Relaxed crystal structures

NaPt3O4 (Pm-3n), relaxed in r2SCAN:
{"group": "Pm-3n", "cell": {"a": 5.701}, "sites": [["Na", "2a", 0, 0, 0], ["Pt", "6c", 0.25, 0, 0.5], ["O", "8e", 0.25, 0.25, 0.25]]}

AgPtO3 (Fd-3m), relaxed in r2SCAN:
{"group": "Fd-3m", "origin": 2, "cell": {"a": 10.037}, "sites": [["Ag", "16d", 0.5, 0.5, 0.5], ["Pt", "16c", 0, 0, 0], ["O", "48f", 0.3364, 0.125, 0.125]]}

Ag2Pt2O7 (Fd-3m), relaxed in r2SCAN:
{"group": "Fd-3m", "origin": 2, "cell": {"a": 10.053}, "sites": [["Ag", "16d", 0.5, 0.5, 0.5], ["Pt", "16c", 0, 0, 0], ["O", "48f", 0.3321, 0.125, 0.125], ["O", "8b", 0.375, 0.375, 0.375]]}

Pt3O4 (Pm-3n), relaxed in PBEsol:
{"group": "Pm-3n", "cell": {"a": 5.573}, "sites": [["Pt", "6c", 0.25, 0, 0.5], ["O", "8e", 0.25, 0.25, 0.25]]}

Pt5RhO8 (P-4m2), relaxed in PBEsol:
{"group": "P-4m2", "cell": {"a": 5.555, "c": 5.569}, "sites": [["Rh", "1a", 0, 0, 0], ["Pt", "1d", 0, 0, 0.5], ["Pt", "4k", 0.2511, 0.5, 0.2482], ["O", "4h", 0.2481, 0.2481, 0], ["O", "4i", 0.2501, 0.2501, 0.5]]}

Pt5IrO8 (P-4m2), relaxed in r2SCAN:
{"group": "P-4m2", "cell": {"a": 5.586, "c": 5.6}, "sites": [["Ir", "1a", 0, 0, 0], ["Pt", "1d", 0, 0, 0.5], ["Pt", "4k", 0.2515, 0.5, 0.2498], ["O", "4h", 0.2464, 0.2464, 0], ["O", "4i", 0.2502, 0.2502, 0.5]]}

CuPt5O8 (P-4m2), relaxed in PBEsol:
{"group": "P-4m2", "cell": {"a": 5.485, "c": 5.624}, "sites": [["Cu", "1a", 0, 0, 0], ["Pt", "1d", 0, 0, 0.5], ["Pt", "4k", 0.2483, 0.5, 0.2458], ["O", "4h", 0.2456, 0.2456, 0], ["O", "4i", 0.2512, 0.2512, 0.5]]}

CuPt11O16 (I-42m), relaxed in r2SCAN:
{"group": "I-42m", "cell": {"a": 7.848, "c": 11.235}, "sites": [["Cu", "2a", 0, 0, 0], ["Pt", "2b", 0, 0, 0.5], ["Pt", "4e", 0, 0, 0.2576], ["Pt", "16j", 0.3715, 0.1229, 0.1242], ["O", "8f", 0.2423, 0, 0], ["O", "8g", 0.2526, 0, 0.5], ["O", "16j", 0.2509, -0.0015, 0.2516]]}

CuPt11O16 (P-42m), relaxed in r2SCAN:
{"group": "P-42m", "cell": {"a": 7.83, "c": 5.64}, "sites": [["Cu", "1a", 0, 0, 0], ["Pt", "1c", 0, 0, 0.5], ["Pt", "1d", 0.5, 0.5, 0], ["Pt", "1b", 0.5, 0.5, 0.5], ["Pt", "8o", 0.3726, 0.123, 0.2481], ["O", "4i", 0.2437, 0, 0], ["O", "4l", 0.2481, 0.5, 0], ["O", "4k", 0.2486, 0, 0.5], ["O", "4j", 0.2471, 0.5, 0.5]]}
